Relaxed point defects in CdBe2Se3 (Fdd2)

Each is one defect in a periodic cell, named by the atoms that it adds and removes. Nearby atoms may have rearranged, and its site needn't be the most stable one. Unless it was free, the lattice is the bulk crystal's, which may come from another functional.

One interstitial Li atom (Be24Cd12LiSe36, charge +1), relaxed in HSE06:
73
Lattice="0 0 -10.769 0 11.6902 -5.3845 11.7266 0 -5.3845" pbc="T T T"
Cd 9.724 9.861 -18.84
Se 9.979 7.607 -17.539
Se 5.898 11.392 -17.359
Cd 7.777 7.662 -16.157
Be 11.701 7.821 -16.187
Be 3.914 11.688 -16.064
Se 8.08 1.921 -14.99
Se 3.682 9.768 -14.952
Se 11.463 9.767 -14.992
Se 11.524 1.762 -14.865
Se 8.019 9.932 -14.859
Se 0.208 9.912 -14.84
Se 7.798 5.526 -14.649
Se 3.941 6.182 -14.643
Cd 5.995 1.939 -13.479
Be 9.808 1.996 -13.496
Be 1.944 5.841 -13.479
Be 9.777 5.844 -13.472
Be 5.878 5.86 -13.455
Be 1.935 9.699 -13.483
Be 9.739 9.694 -13.493
Cd 5.828 9.874 -13.462
Se 2.18 3.925 -12.275
Se 10.005 3.926 -12.281
Se 1.709 7.761 -12.285
Se 9.54 7.765 -12.283
Se 5.649 4.113 -12.125
Se 6.08 7.626 -12.15
Se 9.766 0.328 -11.972
Se 1.981 11.367 -11.958
Se 9.787 11.364 -11.968
Be 3.915 3.848 -10.789
Cd 0.035 4.031 -10.779
Cd 7.88 4.038 -10.77
Cd 3.849 7.567 -10.833
Cd 11.66 7.655 -10.765
Be 7.811 7.835 -10.796
Be 7.819 11.684 -10.78
Be 7.883 0.029 -10.742
Be 11.671 11.661 -10.741
Se 4.133 1.92 -9.565
Se 7.593 9.772 -9.584
Se 7.607 1.781 -9.463
Se 4.102 9.874 -9.494
Se 3.885 5.507 -9.252
Se 11.703 5.517 -9.267
Se 0.029 6.164 -9.271
Se 7.85 6.174 -9.273
Cd 1.984 1.814 -8.078
Cd 9.811 1.828 -8.072
Be 5.884 1.99 -8.101
Be 1.945 5.828 -8.069
Be 5.883 5.845 -8.095
Be 9.774 5.845 -8.073
Be 5.871 9.659 -8.122
Cd 1.818 9.752 -8.094
Se 6.108 3.928 -6.898
Se 5.637 7.763 -6.892
Se 1.732 4.062 -6.765
Se 9.56 4.083 -6.772
Se 2.163 7.577 -6.74
Se 5.845 0.323 -6.578
Cd 3.963 4.122 -5.452
Be 0.006 0.003 -5.395
Be 3.915 0 -5.417
Be 0.008 3.854 -5.407
Be 7.845 3.868 -5.415
Be 3.904 7.84 -5.408
Se 0.222 1.915 -4.196
Se 3.715 1.816 -4.113
Be 1.949 2.027 -2.738
Li 3.911 -0.001 -2.567
Se 1.927 0.298 -1.209

One interstitial Li atom (Be24Cd12LiSe36, atomic moments summing to 0.5 μB), relaxed in HSE06:
73
Lattice="0 0 -10.769 0 11.6902 -5.3845 11.7266 0 -5.3845" pbc="T T T"
Cd 9.711 9.856 -18.85
Se 10.017 7.596 -17.558
Se 5.923 11.374 -17.347
Cd 7.82 7.683 -16.159
Be 3.971 7.816 -16.163
Se 11.517 9.817 -15.11
Se 8.047 1.932 -14.971
Se 3.702 9.781 -14.988
Se 11.524 1.766 -14.86
Se 0.224 9.93 -14.804
Se 8.068 9.932 -14.834
Se 7.821 5.537 -14.653
Se 4 6.154 -14.641
Cd 5.925 1.821 -13.453
Be 9.792 2.02 -13.516
Be 2.011 5.866 -13.48
Be 9.797 5.861 -13.477
Be 1.97 9.683 -13.487
Be 9.829 9.702 -13.491
Cd 5.841 9.843 -13.483
Be 5.902 5.852 -13.43
Se 10.018 3.943 -12.283
Se 2.21 3.98 -12.258
Se 1.772 7.763 -12.286
Se 9.555 7.752 -12.26
Se 5.683 4.075 -12.151
Se 6.063 7.617 -12.118
Se 9.726 0.346 -12.014
Se 2.023 11.383 -11.983
Se 9.806 11.377 -11.955
Be 11.67 0.028 -10.903
Be 3.965 0.011 -10.804
Be 7.834 0.002 -10.758
Be 3.968 3.858 -10.794
Cd 0.056 4.038 -10.762
Cd 7.889 4.028 -10.777
Be 0.032 7.838 -10.842
Be 7.807 7.847 -10.795
Be 4.026 11.654 -10.764
Cd 11.713 7.621 -10.736
Cd 3.86 7.752 -10.693
Se 4.173 1.917 -9.582
Se 7.571 9.788 -9.584
Se 7.625 1.772 -9.463
Se 3.927 5.524 -9.288
Se 0.069 6.189 -9.274
Se 7.873 6.163 -9.284
Se 3.997 9.966 -9.339
Li 1.972 11.401 -9.228
Cd 2.02 1.81 -8.124
Cd 9.815 1.825 -8.062
Be 5.905 2.004 -8.101
Be 2.003 5.794 -8.087
Be 9.793 5.834 -8.082
Be 5.895 5.853 -8.094
Be 5.811 9.713 -8.114
Cd 1.027 9.658 -7.315
Se 6.113 3.94 -6.89
Se 5.686 7.765 -6.887
Se 1.756 4.03 -6.789
Se 9.578 4.083 -6.764
Se 2.278 7.451 -6.709
Se 5.879 0.306 -6.6
Be 7.826 0.01 -5.395
Be 0.037 3.849 -5.434
Be 7.849 3.864 -5.41
Cd 3.963 4.069 -5.427
Be 0.029 11.683 -5.401
Se 0.235 1.909 -4.194
Se 3.726 1.794 -4.104
Se 0.011 5.483 -3.873
Be 2.02 2.101 -2.703
Se 2.005 0.402 -1.224

One interstitial Li atom (Be24Cd12LiSe36, charge -1), relaxed in HSE06:
73
Lattice="0 0 -10.769 0 11.6902 -5.3845 11.7266 0 -5.3845" pbc="T T T"
Cd 9.701 9.857 -18.825
Se 10.007 7.564 -17.586
Se 5.943 11.368 -17.331
Be 3.962 7.812 -16.184
Cd 7.837 7.724 -16.146
Be 7.86 11.676 -16.122
Se 11.542 9.812 -15.291
Se 8.02 1.959 -14.963
Se 3.713 9.781 -14.997
Se 11.517 1.74 -14.896
Se 0.218 9.912 -14.761
Se 8.153 9.935 -14.788
Se 7.825 5.558 -14.649
Se 4.003 6.157 -14.648
Be 9.79 2.023 -13.545
Be 2.026 5.855 -13.481
Be 9.797 5.864 -13.455
Be 1.988 9.699 -13.488
Cd 5.881 9.863 -13.518
Cd 5.909 1.822 -13.431
Be 5.901 5.867 -13.432
Be 9.998 9.7 -13.355
Se 10.03 3.93 -12.291
Se 1.788 7.754 -12.32
Se 2.214 3.984 -12.249
Se 9.531 7.705 -12.205
Se 5.679 4.093 -12.148
Se 6.043 7.636 -12.125
Se 9.716 0.378 -12.032
Se 2.063 11.411 -12.01
Se 9.719 11.411 -11.891
Be 11.696 0 -10.984
Be 0.041 7.85 -10.904
Be 3.968 0.023 -10.821
Be 3.97 3.882 -10.785
Cd 7.897 4.02 -10.787
Be 7.785 7.826 -10.794
Be 4.011 11.662 -10.768
Cd 0.056 4.043 -10.739
Cd 3.842 7.769 -10.69
Se 4.193 1.937 -9.594
Se 7.565 9.782 -9.576
Se 7.635 1.772 -9.46
Se 3.927 5.543 -9.273
Se 0.063 6.216 -9.274
Se 7.852 6.151 -9.276
Se 4.007 9.976 -9.343
Li 1.919 11.294 -9.145
Cd 2.014 1.822 -8.172
Cd 9.836 1.805 -8.063
Be 5.908 2.008 -8.103
Be 2 5.822 -8.061
Be 9.781 5.808 -8.09
Be 5.895 5.856 -8.082
Be 5.818 9.721 -8.118
Cd 0.743 9.659 -7.253
Se 6.117 3.94 -6.89
Se 5.695 7.775 -6.887
Se 1.752 4.029 -6.798
Se 9.578 4.07 -6.759
Se 2.282 7.495 -6.731
Se 5.863 0.317 -6.6
Be 0.017 11.585 -5.459
Be 7.778 0.037 -5.378
Be 0.046 3.828 -5.427
Be 7.844 3.882 -5.404
Cd 3.958 4.067 -5.432
Cd 0.003 7.613 -5.332
Se 0.249 1.882 -4.207
Se 3.732 1.799 -4.108
Se 0.015 5.456 -3.866
Be 2.045 2.086 -2.685
Se 2.061 0.416 -1.232
